Relaxed surfaces of Sc3BiAs (Pnma)

Miller indices refer to the conventional cell with roughly a = 7.3 Å, b = 4.1 Å, c = 15.3 Å. A slab's termination, or an adsorbate's site, needn't be the most stable one. Unless it was free, the lattice is the bulk crystal's, which may come from another functional.

A (213) slab (20 As, 20 Bi and 60 Sc atoms, net moment 7.1 μB), relaxed in r2SCAN:
100
Lattice="11.1208 0 0 -1.8531 17.1902 0 0 0 26.6346" pbc="T T F"
Bi 1.105 7.217 7.145
Sc 9.396 8.008 7.7
Bi 6.571 8.77 7.864
Sc -0.258 4.586 7.99
Sc 3.6 8.565 7.988
As -0.648 12.623 8.202
Sc 8.265 11.219 8.284
As 5.486 4.131 8.415
Bi 6.804 15.304 8.432
Sc 1.281 1.778 8.718
Sc 0.338 10.175 8.69
As 3.107 11.006 8.781
As 9.821 2.31 8.895
Sc 2.84 4.721 8.876
Sc 5.339 12.616 8.893
Sc -1.438 15.021 8.884
Bi 1.218 16.442 8.897
Sc 1.75 13.395 8.978
Sc 4.585 1.853 9.342
Sc 4.236 16.16 9.516
Sc 6.135 6.341 9.692
Bi 9.032 5.978 9.796
Sc 7.568 3.348 10.008
Sc 0.56 7.112 10.187
Sc 5.193 9.769 10.497
Bi 3.536 7.22 10.578
Sc 9.279 0.346 10.713
As 7.293 11.501 10.748
Sc 8.589 9.01 10.805
As 2.625 2.887 10.86
Sc -1.04 12.188 11.01
Sc -0.09 3.596 11.075
As 6.623 1.053 11.17
Bi 3.86 13.895 11.232
As 0.145 9.6 11.304
Sc 6.805 14.085 11.329
Sc 2.222 11.353 11.358
Sc 1.654 0.53 11.631
Bi 9.414 15.171 11.739
Sc 1.249 14.924 11.843
Bi 6.035 4.663 12.358
Sc 3.093 5.005 12.417
Sc 4.574 2.058 12.707
Sc 8.597 5.875 12.681
Sc 2.106 8.399 12.927
As 10.625 1.597 12.982
Bi 0.423 5.904 12.991
As 4.212 10.136 13.058
Sc 5.444 7.622 13.223
Sc 4.448 16.298 13.193
Sc 7.909 2.225 13.441
Sc 6.913 10.901 13.412
As 8.145 8.387 13.576
Bi 0.813 12.619 13.643
Sc -0.87 10.124 13.707
As 1.732 16.925 13.653
Sc 7.782 16.464 13.928
Sc 3.76 12.647 13.954
Sc 9.264 13.517 14.217
Bi 6.322 13.86 14.277
Sc -0.013 3.598 14.792
Bi 2.943 3.351 14.895
Sc 1.435 0.802 15.003
Sc 5.552 4.437 15.305
Sc 10.135 7.17 15.277
As 1.091 8.923 15.33
Bi 8.497 4.627 15.403
As 7.587 0.28 15.464
Sc 2.276 6.334 15.625
Sc 1.326 14.927 15.56
Sc 3.768 9.512 15.829
As -1.389 15.635 15.774
Sc 4.931 0.986 15.922
As 5.064 7.022 15.886
Sc 7.164 8.754 16.137
Bi 8.82 11.302 16.056
Sc 0.676 11.411 16.448
Sc 4.789 15.175 16.626
Bi 3.325 12.544 16.839
Sc 6.221 12.182 16.942
Sc 8.121 2.362 17.119
Sc 7.772 16.669 17.292
Bi 0.018 2.081 17.737
Sc -0.514 5.128 17.656
Sc 7.018 5.907 17.741
As 2.536 16.213 17.739
Sc 2.674 3.501 17.75
Sc 9.517 13.801 17.759
As 9.249 7.516 17.853
Sc 0.898 8.348 17.944
Sc -0.045 16.744 17.917
Bi 5.553 3.218 18.202
As 6.871 14.392 18.22
As 1.884 5.9 18.432
Sc 4.092 7.304 18.351
Sc 8.757 9.958 18.647
Sc 1.494 13.936 18.645
Bi 5.786 9.753 18.771
Sc 2.961 10.515 18.934
Bi 0.131 11.305 19.49

A (101) slab (8 As, 8 Bi and 24 Sc atoms, net moment 2.8 μB), relaxed in r2SCAN:
40
Lattice="4.1445 0 0 0 16.7857 0 0 0 28.9275" pbc="T T F"
Bi 3.108 2.278 7.851
Sc 1.036 0.271 8.004
Sc 3.108 5.102 8.502
Sc 3.108 13.091 9.343
As 1.036 14.844 9.376
Bi 1.036 10.923 9.682
As 1.036 5.558 9.98
Sc 1.036 2.831 10.101
Sc 3.108 16.439 10.485
Sc 1.036 8.082 10.832
Sc 3.108 5.417 11.821
Sc 3.108 10.879 11.831
Sc 1.036 13.859 11.896
Bi 3.108 2.341 12.15
As 3.108 8.193 12.538
Sc 1.036 0.354 13.127
As 3.108 15.37 13.108
Bi 1.036 11.566 13.906
Sc 1.036 3.434 14.023
Sc 1.036 7.116 13.993
Sc 3.108 9.67 14.934
Sc 3.108 13.352 14.904
Bi 3.108 5.22 15.021
As 1.036 1.415 15.819
Sc 3.108 16.432 15.8
As 1.036 8.593 16.389
Bi 1.036 14.445 16.778
Sc 3.108 2.927 17.031
Sc 1.036 5.907 17.097
Sc 1.036 11.369 17.106
Sc 3.108 8.704 18.095
Sc 1.036 0.347 18.442
Sc 3.108 13.955 18.826
As 3.108 11.227 18.948
Bi 3.108 5.863 19.246
As 3.108 1.942 19.552
Sc 1.036 3.695 19.584
Sc 1.036 11.683 20.426
Sc 3.108 16.515 20.923
Bi 1.036 14.508 21.076

A (001) slab (4 As, 4 Bi and 12 Sc atoms, net moment 1.5 μB), relaxed in r2SCAN with the first 8 atoms held:
20
Lattice="4.1445 0 0 0 7.4137 0 0 0 28.3877" pbc="T T F"
Bi 1.036 0.926 11.931
Sc 3.108 6.208 12.174
Sc 3.108 2.501 13.165
Bi 1.036 4.633 13.408
Sc 1.036 0.052 14.98
Sc 3.108 4.749 15.586
As 3.108 1.787 15.759
As 1.036 5.627 17.11
Sc 3.108 3.539 7.747
Sc 1.036 6.314 8.012
As 1.036 1.798 8.154
As 3.108 5.537 9.562
Sc 3.108 0.973 9.724
Sc 1.036 3.723 10.36
Sc 1.036 2.65 17.319
Sc 3.108 7.378 17.911
Bi 3.108 2.828 19.549
Sc 1.036 5.004 19.712
Sc 1.036 1 20.446
Bi 3.108 6.495 21.093

A (111) slab (20 As, 20 Bi and 60 Sc atoms, net moment 4.3 μB), relaxed in r2SCAN:
100
Lattice="8.4935 0 0 2.0224 15.4882 0 0 0 32.1137" pbc="T T F"
Bi 7.151 5.694 7.791
Sc 0.582 0.412 8.141
As 3.228 7.592 8.195
Sc 5.771 8.385 8.176
Bi 10.12 12.936 8.271
Sc 4.623 12.972 8.335
Sc 7.517 14.547 8.338
Sc 4.445 5.375 8.84
Sc 2.148 9.897 8.837
Bi 2.165 3.434 8.973
As 5.15 15.387 9.049
As 6.836 1.257 9.156
As 8.23 8.925 9.27
Sc 1.124 6.552 9.479
Sc 7.76 11.553 9.508
Sc 7.802 3.648 9.859
Bi 4.953 10.701 10.019
Sc 4.542 1.68 10.518
Sc 6.702 7.11 10.645
Sc 1.428 0.956 10.815
Sc 3.664 8.172 10.967
Sc 9.135 14.642 10.958
Sc 2.622 11.996 11.311
Sc 5.774 13.809 11.327
Bi 5.5 4.517 11.444
Sc 9.13 9.102 11.848
Sc 2.568 4.082 11.907
As 1.873 6.63 12.239
Bi 8.258 12.038 12.311
As 3.218 14.358 12.501
As 5.302 0.223 12.741
Bi 8.667 2.67 12.798
Sc 5.869 10.471 12.922
As 6.896 8.059 13.106
Sc 7.978 5.606 13.228
Sc 4.752 6.454 13.592
Bi 3.027 10.054 13.554
Sc 5.819 2.706 13.673
Sc 2.761 0.813 13.789
Sc 7.906 0.088 14.156
Sc 7.092 13.703 14.527
Bi 3.427 3.789 14.842
Sc 1.821 7.556 14.795
Sc 3.716 12.956 14.814
Sc 9.173 11.069 15.036
Sc 0.641 3.196 15.651
Sc 6.952 8.074 15.786
Bi 6.233 11.142 15.752
As 8.579 5.804 15.931
As 9.691 13.558 15.938
As 4.363 7.149 16.183
As 5.273 14.884 16.175
Sc 5.99 4.879 16.328
Bi 6.71 1.812 16.362
Sc 3.808 9.758 16.462
Sc 3.769 1.884 17.077
Sc 2.628 5.397 17.318
Bi 9.515 9.164 17.271
Sc 2.755 15.485 17.3
Sc 7.873 14.738 17.587
Sc 5.036 12.866 17.958
Sc 1.688 12.14 18.325
Sc 7.123 10.248 18.441
Sc 8.19 6.499 18.521
Bi 1.422 2.899 18.56
Sc 4.964 7.348 18.885
As 6.047 4.895 19.007
Sc 7.074 2.483 19.191
Bi 4.275 10.283 19.315
As 7.64 12.73 19.373
As 3.253 14.083 19.613
Bi 4.685 0.916 19.803
As 2.576 6.324 19.875
Sc 1.88 8.871 20.206
Sc 3.813 3.851 20.266
Bi 7.442 8.436 20.67
Sc 1.826 0.957 20.802
Sc 9.191 14.633 20.787
Sc 0.784 4.782 21.146
Sc 5.83 13.799 21.155
Sc 3.021 11.997 21.298
Sc 6.24 5.843 21.469
Sc 8.4 11.273 21.596
Bi 7.989 2.253 22.095
Sc 5.141 9.305 22.255
Sc 5.182 1.401 22.606
Sc 3.325 6.402 22.635
As 4.712 4.028 22.844
As 6.106 11.696 22.957
Bi 2.284 9.519 23.141
As 9.815 13.054 23.064
Sc 2.3 3.056 23.277
Sc 8.498 7.578 23.273
Bi 2.822 0.017 23.842
Sc 7.448 13.894 23.776
Sc 10.341 15.47 23.779
Sc 7.171 4.569 23.938
As 1.221 5.361 23.919
Sc 3.867 12.541 23.972
Bi 5.791 7.259 24.322

A (101) slab (8 As, 8 Bi and 24 Sc atoms, net moment 1.3 μB), relaxed in r2SCAN:
40
Lattice="4.1445 0 0 0 16.7857 0 0 0 29.2148" pbc="T T F"
Bi 1.036 7.807 7.351
Sc 3.108 9.509 8.442
Sc 3.108 6.174 8.699
Sc 3.108 13.437 9.404
As 1.036 15.141 9.514
Bi 1.036 11.243 9.761
As 1.036 5.276 10.207
Sc 1.036 2.634 10.375
Sc 1.036 8.006 10.711
Sc 3.108 16.509 10.671
Sc 3.108 10.79 11.872
Sc 3.108 5.408 12.037
Sc 1.036 13.897 11.992
Bi 3.108 2.35 12.382
As 3.108 8.159 12.658
As 3.108 15.365 13.236
Sc 1.036 0.356 13.31
Bi 1.036 11.516 13.927
Sc 1.036 7.13 14.124
Sc 1.036 3.494 14.259
Sc 3.108 13.292 14.956
Sc 3.108 9.656 15.091
Bi 3.108 5.269 15.287
Sc 3.108 16.429 15.904
As 1.036 1.42 15.979
As 1.036 8.627 16.556
Bi 1.036 14.435 16.833
Sc 3.108 2.889 17.223
Sc 1.036 11.378 17.178
Sc 1.036 5.995 17.343
Sc 1.036 0.277 18.544
Sc 3.108 8.779 18.504
Sc 3.108 14.152 18.84
As 3.108 11.509 19.008
Bi 3.108 5.542 19.453
As 3.108 1.645 19.7
Sc 1.036 3.349 19.811
Sc 1.036 10.611 20.516
Sc 1.036 7.277 20.772
Bi 3.108 8.979 21.864

A (210) slab (16 As, 16 Bi and 48 Sc atoms), relaxed in r2SCAN with the first 28 atoms held:
80
Lattice="11.1208 0 0 0 15.0598 0 0 0 25.9508" pbc="T T F"
As 9.157 8.206 10.953
As 3.597 14.384 10.953
Sc 4.094 8.378 11.508
Sc 9.654 14.212 11.508
Sc 1.467 0.848 11.68
Sc 7.027 6.682 11.68
As 7.524 0.676 12.235
As 1.964 6.854 12.235
Sc 4.823 1.455 12.324
Sc 10.383 6.075 12.324
Sc 8 3.27 12.767
Sc 2.44 4.26 12.767
Bi 10.966 3.027 12.975
Bi 5.405 4.503 12.975
Bi 2.626 10.557 12.976
Bi 8.187 12.033 12.976
Sc 5.592 10.799 13.183
Sc 0.031 11.79 13.183
Sc 8.769 8.984 13.627
Sc 3.209 13.605 13.627
As 6.068 8.206 13.716
As 0.508 14.384 13.716
Sc 1.004 8.378 14.271
Sc 6.565 14.212 14.271
Sc 9.498 0.848 14.443
Sc 3.938 6.682 14.443
As 4.435 0.676 14.998
As 9.995 6.854 14.998
Bi 8.515 10.756 7.167
Bi 2.954 11.832 7.167
Sc 0.333 10.466 7.753
Sc 5.893 12.121 7.753
As 1.13 8.004 8.204
As 6.69 14.584 8.204
Sc 3.501 9.108 8.517
Sc 9.062 13.481 8.516
Sc 7.282 8.389 8.786
Sc 1.723 14.2 8.786
Sc 4.557 0.822 9
Sc 10.117 6.708 9
As 10.57 0.649 9.41
As 5.009 6.881 9.41
Sc 7.806 1.427 9.712
Sc 2.245 6.103 9.712
Bi 2.825 3.086 9.92
Bi 8.386 4.444 9.92
Sc 11.025 3.276 10.001
Sc 5.465 4.254 10.002
Bi 5.697 10.574 10.186
Bi 0.137 12.016 10.186
Sc 8.635 10.801 10.333
Sc 3.075 11.789 10.333
Sc 0.778 9.001 10.886
Sc 6.339 13.588 10.886
Sc 1.693 1.472 15.065
Sc 7.253 6.059 15.064
Sc 4.957 3.27 15.617
Sc 10.517 4.259 15.618
Bi 7.894 3.044 15.765
Bi 2.334 4.486 15.765
Sc 2.567 10.806 15.949
Sc 8.127 11.784 15.949
Bi 10.767 10.616 16.031
Bi 5.206 11.974 16.031
Sc 5.786 8.957 16.239
Sc 0.226 13.633 16.239
As 3.023 8.179 16.54
As 8.582 14.411 16.54
Sc 9.035 8.352 16.951
Sc 3.475 14.238 16.951
Sc 6.309 0.859 17.164
Sc 0.749 6.671 17.165
Sc 10.09 1.578 17.435
Sc 4.53 5.951 17.434
As 1.341 0.475 17.747
As 6.901 7.056 17.747
Sc 2.138 2.938 18.198
Sc 7.698 4.593 18.198
Bi 5.077 3.228 18.783
Bi 10.637 4.303 18.784

A (103) slab (12 As, 12 Bi and 36 Sc atoms, net moment 3.6 μB), relaxed in r2SCAN with the first 22 atoms held:
60
Lattice="4.1445 0 0 0 26.86 0 0 0 27.6065" pbc="T T F"
Sc 3.108 8.629 11.607
Sc 1.036 5.953 11.843
As 1.036 22.69 12.242
Sc 3.108 14.265 12.498
Sc 1.036 11.22 12.628
Sc 3.108 24.563 12.569
Bi 3.108 0.93 12.856
Sc 3.108 21.108 13.011
As 1.036 8.502 13.361
Bi 3.108 4.828 13.712
Sc 3.108 17.89 13.756
Sc 1.036 2.832 13.85
Bi 1.036 15.894 13.895
As 3.108 12.219 14.246
Sc 1.036 26.473 14.595
Bi 1.036 19.791 14.75
Sc 3.108 9.502 14.978
Sc 1.036 23.019 15.037
Sc 1.036 6.456 15.108
As 3.108 24.891 15.365
Sc 3.108 14.768 15.763
Sc 1.036 12.092 16
Sc 3.108 7.762 8.235
As 1.036 16.751 8.185
Sc 3.108 1.3 8.342
Bi 3.108 21.446 8.436
Sc 3.108 18.428 8.611
Sc 1.036 5.177 8.671
Sc 3.108 15.177 8.943
As 1.036 2.549 9.255
Bi 1.036 9.577 9.338
Bi 3.108 25.48 9.438
Sc 1.036 23.393 9.567
Sc 3.108 11.578 9.845
As 3.108 6.059 10.178
Sc 1.036 20.402 10.427
Bi 1.036 13.612 10.478
Sc 1.036 0.318 10.845
Sc 3.108 3.347 10.919
Sc 1.036 16.92 10.961
As 3.108 18.815 11.298
As 1.036 1.906 16.308
Sc 3.108 3.801 16.646
Sc 1.036 17.375 16.687
Sc 3.108 20.404 16.761
Bi 3.108 7.109 17.128
Sc 3.108 0.319 17.18
As 1.036 14.663 17.429
Sc 1.036 9.143 17.761
Sc 3.108 24.188 18.04
Bi 1.036 22.102 18.169
Bi 3.108 11.144 18.269
As 3.108 18.172 18.351
Sc 1.036 5.544 18.663
Sc 3.108 15.544 18.935
Sc 1.036 2.293 18.995
Bi 1.036 26.136 19.171
Sc 1.036 19.421 19.264
As 3.108 3.97 19.422
Sc 1.036 12.959 19.371

A (015) slab (20 As, 20 Bi and 60 Sc atoms), relaxed in r2SCAN:
100
Lattice="7.4137 0 0 0 25.6169 0 0 0 25.9475" pbc="T T F"
Bi 6.151 12.451 7.182
Bi 4.97 25.26 7.183
Sc 7.222 6.647 7.85
Sc 3.899 19.456 7.848
As 5.27 4.868 8.003
Sc 4.473 10.299 7.96
As 5.851 17.676 8.002
Sc 6.649 23.107 7.961
Sc 4.409 2.312 8.144
Sc 6.712 15.12 8.142
Sc 2.516 5.113 8.241
Bi 2.53 8.157 8.202
Sc 1.191 17.921 8.238
Bi 1.178 20.964 8.198
As 1.688 2.567 8.271
As 2.019 15.375 8.27
Sc 1.132 10.894 8.444
Sc 2.574 23.702 8.445
Sc 0.087 0.431 9.021
Sc 3.62 13.239 9.02
Bi 6.439 9.084 9.692
Bi 4.682 21.893 9.691
Sc 7.244 3.945 9.825
Sc 3.877 16.753 9.823
Sc 4.737 6.739 9.989
Sc 6.384 19.548 9.988
Sc 6.348 12.008 10.401
Sc 4.773 24.817 10.402
As 5.523 1.798 10.54
As 5.598 14.607 10.539
As 1.789 12.127 10.742
As 1.918 24.936 10.744
Sc 2.594 1.917 10.767
Sc 1.197 7.295 10.796
Sc 1.113 14.725 10.765
Sc 2.509 20.105 10.794
Bi 2.721 4.899 11.184
Sc 3.605 10.08 11.183
Bi 0.986 17.708 11.182
Sc 0.102 22.889 11.183
Bi 6.408 5.766 12.205
Bi 4.712 18.575 12.203
Sc 7.313 0.556 12.392
Sc 3.807 13.364 12.39
Sc 4.825 3.373 12.615
Sc 6.296 16.182 12.613
Sc 6.387 8.711 12.738
Sc 4.734 21.519 12.738
As 5.577 11.279 12.943
As 5.544 24.087 12.943
As 1.837 8.837 13.005
As 1.87 21.646 13.004
Sc 1.027 11.406 13.209
Sc 2.68 24.214 13.21
Sc 1.118 3.934 13.335
Sc 2.589 16.743 13.333
Sc 3.606 6.752 13.557
Sc 0.101 19.561 13.556
Bi 2.701 1.542 13.745
Bi 1.006 14.351 13.743
Bi 6.428 2.409 14.765
Sc 3.808 10.036 14.765
Bi 4.693 15.217 14.763
Sc 7.312 22.844 14.764
Sc 4.904 0.011 15.154
Sc 6.301 5.391 15.182
As 5.625 7.989 15.205
Sc 6.217 12.821 15.152
Sc 4.82 18.199 15.181
As 5.495 20.798 15.204
As 1.816 5.509 15.409
As 1.891 18.318 15.408
Sc 1.066 8.108 15.547
Sc 2.641 20.916 15.546
Sc 1.03 0.568 15.96
Sc 2.676 13.378 15.958
Sc 3.537 3.363 16.125
Sc 0.169 16.172 16.123
Bi 0.974 11.032 16.256
Bi 2.732 23.841 16.256
Sc 3.794 6.877 16.927
Sc 7.326 19.686 16.926
Sc 6.281 9.222 17.504
Sc 4.84 22.031 17.502
Sc 6.223 2.195 17.709
As 5.394 4.742 17.678
Bi 4.884 11.959 17.745
Sc 4.897 15.003 17.707
As 5.726 17.549 17.676
Bi 6.236 24.769 17.749
Sc 0.702 4.996 17.805
Sc 3.005 17.804 17.804
As 1.562 2.44 17.946
As 2.144 15.249 17.944
Sc 2.94 9.818 17.988
Sc 0.765 22.626 17.987
Sc 3.514 0.66 18.1
Sc 0.191 13.469 18.098
Bi 1.262 7.665 18.766
Bi 2.444 20.473 18.764

A (011) slab (12 As, 12 Bi and 36 Sc atoms, net moment 0.1 μB), relaxed in r2SCAN:
60
Lattice="7.4137 0 0 0 15.6197 0 0 0 26.625" pbc="T T F"
Sc 2.342 5.661 7.842
Sc 1.368 13.472 7.851
As 2.365 0.144 8.267
Sc 6.991 0.413 8.325
As 1.342 7.95 8.266
Sc 4.129 8.223 8.326
Bi 0.756 3.502 8.825
Bi 2.954 11.306 8.821
Sc 3.654 2.238 9.242
Bi 4.762 5.177 9.229
Sc 0.053 10.047 9.241
Bi 6.357 12.987 9.229
Sc 7.378 6.602 10.215
Sc 3.742 14.412 10.215
As 5.554 0.901 10.594
As 5.566 8.71 10.594
Sc 1.179 1.055 10.673
Sc 2.528 8.864 10.672
Sc 6.203 3.487 11.149
Sc 4.917 11.296 11.149
Sc 2.403 4.336 11.286
Sc 1.306 12.148 11.28
Sc 4.694 6.619 12.049
Sc 6.427 14.428 12.048
As 1.823 6.825 12.254
As 1.884 14.636 12.255
Sc 3.716 1.146 12.712
Sc 7.405 8.956 12.711
Bi 0.855 2.691 13.158
Bi 2.85 10.501 13.156
Bi 4.564 4.019 13.47
Bi 6.559 11.829 13.467
Sc 0.009 5.564 13.914
Sc 3.698 13.374 13.913
As 5.591 7.695 14.371
As 5.53 15.504 14.37
Sc 0.987 0.092 14.577
Sc 2.72 7.901 14.576
Sc 6.107 2.372 15.345
Sc 5.011 10.184 15.339
Sc 2.497 3.224 15.476
Sc 1.21 11.033 15.476
Sc 4.886 5.656 15.953
As 1.847 5.81 16.031
Sc 6.235 13.465 15.952
As 1.86 13.619 16.031
Sc 3.672 0.108 16.41
Sc 0.036 7.918 16.41
Bi 1.057 1.533 17.397
Sc 7.361 4.473 17.384
Bi 2.652 9.343 17.396
Sc 3.76 12.282 17.383
Bi 4.46 3.214 17.804
Bi 6.658 11.018 17.8
Sc 3.284 6.297 18.299
Sc 0.423 14.106 18.3
As 6.072 6.569 18.359
As 5.049 14.376 18.358
Sc 6.046 1.048 18.774
Sc 5.072 8.859 18.783

A (104) slab (16 As, 16 Bi and 48 Sc atoms, net moment 0.2 μB), relaxed in r2SCAN with the first 40 atoms held:
80
Lattice="4.1445 0 0 0 33.2596 0 0 0 30.0238" pbc="T T F"
Sc 3.108 17.484 11.782
Bi 1.036 15.521 12.169
Sc 1.036 22.733 12.412
Bi 1.036 19.494 12.531
As 3.108 24.632 12.503
As 1.036 8.12 12.563
Bi 3.108 0.545 13.009
As 3.108 11.919 12.976
As 1.036 28.667 13.037
Sc 3.108 30.566 13.128
Bi 3.108 4.518 13.371
Sc 1.036 2.555 13.757
Sc 3.108 9.314 14.043
Sc 3.108 27.194 13.998
Sc 3.108 14.638 14.164
Sc 3.108 20.34 14.344
Sc 1.036 6.309 14.553
Sc 1.036 12.012 14.733
Sc 1.036 17.335 14.854
Sc 1.036 32.715 14.899
Sc 3.108 24.094 15.139
Bi 1.036 22.131 15.526
Sc 1.036 29.343 15.769
As 1.036 14.73 15.92
Bi 1.036 26.105 15.888
As 3.108 31.242 15.86
As 3.108 18.529 16.333
As 1.036 2.018 16.393
Bi 3.108 7.155 16.366
Sc 3.108 3.917 16.485
Bi 3.108 11.129 16.728
Sc 1.036 9.166 17.114
Sc 3.108 0.545 17.355
Sc 3.108 15.924 17.4
Sc 3.108 21.248 17.521
Sc 3.108 26.95 17.701
Sc 1.036 12.919 17.909
Sc 1.036 18.622 18.09
Sc 1.036 23.945 18.21
Sc 1.036 6.065 18.256
Sc 3.108 6.744 7.604
Sc 1.036 4.271 8.416
Bi 1.036 8.721 8.376
Sc 3.108 0.363 8.489
Sc 3.108 10.794 8.71
Bi 1.036 12.816 9.079
As 1.036 1.711 9.272
Bi 3.108 26.943 9.413
As 1.036 22.221 9.699
As 3.108 5.338 9.79
Sc 3.108 23.951 9.888
Bi 3.108 31.079 9.903
Sc 1.036 29.019 10.294
Sc 3.108 20.715 10.643
Sc 3.108 8.073 10.7
Sc 3.108 2.716 10.815
Sc 3.108 13.639 10.944
Sc 1.036 32.927 11.101
Sc 1.036 5.467 11.503
Sc 1.036 10.689 11.484
Sc 1.036 26.133 11.513
Sc 3.108 30.911 18.598
Bi 1.036 28.839 18.923
Sc 1.036 2.793 18.99
As 1.036 21.349 19.197
As 3.108 4.566 19.27
Bi 1.036 33.006 19.462
As 1.036 8.43 19.697
As 3.108 25 19.69
Sc 3.108 10.405 19.76
Bi 3.108 13.799 19.875
Sc 1.036 15.92 20.14
Sc 1.036 26.368 20.426
Bi 3.108 17.947 20.466
Sc 3.108 22.426 20.579
Sc 3.108 6.999 20.733
Sc 1.036 19.888 21.318
Sc 1.036 12.351 21.538
Sc 1.036 9.213 22.228
As 3.108 10.917 22.502

A (112) slab (16 As, 16 Bi and 48 Sc atoms, net moment 1.5 μB), relaxed in r2SCAN:
80
Lattice="8.4935 0 0 4.0448 16.7076 0 0 0 27.7669" pbc="T T F"
Bi 8.805 14.107 7.268
As 0.76 2.976 7.926
Bi 4.384 5.281 7.962
Sc 6.803 6.871 7.999
Sc 7.988 11.382 8.151
As 6.155 9.352 8.636
Sc 1.5 5.361 8.861
Sc 3.269 2.601 8.951
Sc 6.788 3.193 9.047
Sc 0.527 0.67 9.141
Sc 6.648 14.629 9.067
As 10.44 10.444 9.171
Sc 4.44 11.492 9.235
Bi 3.717 14.527 9.3
Sc 9.612 16.384 9.339
Sc 3.557 8.167 9.379
Sc 8.73 8.474 9.862
Sc 9.836 13.038 9.972
As 3.08 0.234 10.343
Bi 7.633 5.756 10.547
Bi 7.027 12.405 10.793
As 7.29 1.369 11.023
Sc 4.72 5.226 10.994
Sc 5.871 9.68 11.385
Bi 2.275 3.765 11.475
Sc 2.564 10.093 11.944
As 4.13 7.69 12.003
Sc 4.744 1.68 12.133
Sc 4.57 13.12 12.114
Sc 11.123 15.68 12.197
Sc 1.383 0.975 12.346
Sc 7.921 3.592 12.43
Sc 10.089 6.658 12.441
Sc 7.737 15.055 12.413
As 8.469 8.922 12.556
Bi 10.204 12.957 12.879
Sc 6.672 6.94 13.127
Sc 7.88 11.383 13.436
As 5.176 15.304 13.609
Bi 5.498 4.242 13.78
Bi 5.017 10.899 13.987
As 9.385 16.544 14.158
Sc 2.636 3.758 14.331
Sc 3.843 8.201 14.64
Bi 8.806 2.184 14.888
As 2.047 6.219 15.211
Sc 8.92 8.483 15.326
Sc 11.088 11.549 15.337
Sc 2.779 0.086 15.354
Sc 9.133 14.166 15.421
Sc 5.772 13.461 15.634
Sc 11.931 16.169 15.569
Sc 5.946 2.021 15.653
Sc 7.952 5.048 15.823
As 6.386 7.451 15.764
Bi 8.241 11.376 16.292
Sc 4.645 5.461 16.382
As 11.72 13.772 16.744
Sc 5.796 9.915 16.773
Bi 3.489 2.736 16.974
Bi 2.883 9.385 17.22
As 7.436 14.907 17.423
Sc 0.68 2.103 17.795
Sc 1.786 6.667 17.904
Sc 6.959 6.974 18.388
Sc 4.949 15.465 18.427
Bi 6.799 0.614 18.466
Sc 6.076 3.649 18.532
As 8.569 4.698 18.596
Sc 9.989 14.471 18.626
Sc 3.868 0.512 18.7
Sc 3.728 11.948 18.72
Sc 7.247 12.54 18.816
Sc 9.015 9.78 18.906
As 4.361 5.789 19.131
Sc 2.528 3.759 19.616
Sc 3.713 8.27 19.768
Bi 6.132 9.86 19.805
As 9.756 12.165 19.841
Bi 1.711 1.034 20.498

A (205) slab (20 As, 20 Bi and 60 Sc atoms, net moment 7.2 μB), relaxed in r2SCAN with the first 51 atoms held:
100
Lattice="4.1445 0 0 0 47.7625 0 0 0 29.4094" pbc="T T F"
Sc 1.036 20.731 11.98
Sc 1.036 6.282 12.128
Sc 3.108 8.969 12.125
Sc 1.036 17.251 12.12
Sc 3.108 45.762 12.133
Sc 3.108 42.282 12.273
As 3.108 19.088 12.609
Bi 3.108 1.19 12.7
As 3.108 33.32 12.729
Bi 1.036 37.011 12.699
Sc 3.108 39.011 12.735
Sc 1.036 27.504 13.087
Sc 3.108 30.549 13.222
Sc 1.036 11.46 13.368
Sc 3.108 14.505 13.504
Sc 1.036 2.998 13.856
Bi 3.108 4.998 13.891
As 1.036 8.689 13.862
Bi 1.036 40.819 13.891
As 1.036 22.921 13.981
Sc 1.036 47.489 14.318
Sc 3.108 24.758 14.471
Sc 1.036 33.04 14.465
Sc 3.108 35.727 14.463
Sc 1.036 44.009 14.457
Sc 3.108 21.278 14.61
As 3.108 45.846 14.947
Bi 1.036 16.006 15.037
Bi 3.108 27.948 15.037
As 3.108 12.315 15.066
Sc 3.108 18.007 15.072
Sc 1.036 6.499 15.424
Sc 3.108 9.544 15.56
Sc 1.036 38.218 15.706
Sc 3.108 41.263 15.841
Bi 1.036 19.814 16.228
Sc 1.036 29.756 16.193
Bi 3.108 31.756 16.229
As 1.036 35.447 16.199
As 1.036 1.916 16.319
Sc 1.036 26.484 16.655
Sc 3.108 3.753 16.809
Sc 1.036 12.036 16.803
Sc 3.108 14.722 16.8
Sc 1.036 23.005 16.795
Sc 3.108 0.274 16.948
As 3.108 24.842 17.284
Bi 3.108 6.944 17.375
As 3.108 39.073 17.404
Bi 1.036 42.764 17.374
Sc 3.108 44.765 17.41
Sc 3.108 2.253 8.121
Sc 3.108 8.401 8.712
Bi 3.108 47.145 8.767
Sc 1.036 5.717 8.864
As 1.036 17.325 9.345
As 1.036 3.108 9.381
Sc 1.036 45.341 9.574
Sc 3.108 18.963 9.918
Bi 1.036 10.109 9.951
Sc 3.108 15.692 9.984
Bi 3.108 21.992 10.103
As 3.108 6.508 10.461
Sc 3.108 28.665 10.532
Sc 1.036 0.723 10.622
Sc 3.108 12.059 10.62
Sc 3.108 3.771 11.037
Sc 1.036 32.556 11.2
Sc 3.108 35.37 11.202
Bi 1.036 14.03 11.43
Sc 1.036 23.837 11.387
Bi 3.108 25.933 11.492
As 1.036 29.844 11.552
As 1.036 43.923 11.75
Sc 3.108 36.334 17.7
Sc 1.036 17.245 17.947
Sc 1.036 33.264 17.859
Sc 1.036 8.88 18.317
Sc 3.108 20.263 18.287
As 1.036 14.472 18.449
Sc 1.036 40.123 18.471
As 1.036 28.669 18.562
Bi 1.036 46.695 18.751
Sc 1.036 5.327 18.928
Bi 3.108 10.854 18.948
Sc 1.036 2.02 19.006
Sc 3.108 30.564 19.038
Sc 3.108 27.024 19.291
As 3.108 3.681 19.572
As 3.108 17.894 19.68
Bi 1.036 21.855 19.83
Sc 3.108 23.959 19.898
Bi 3.108 34.047 19.85
Sc 3.108 15.219 20.023
Sc 1.036 12.576 20.204
Sc 1.036 19.083 20.677
Sc 1.036 32.221 21.093
Bi 1.036 25.824 21.183
Sc 1.036 28.88 21.264
As 3.108 30.557 21.787
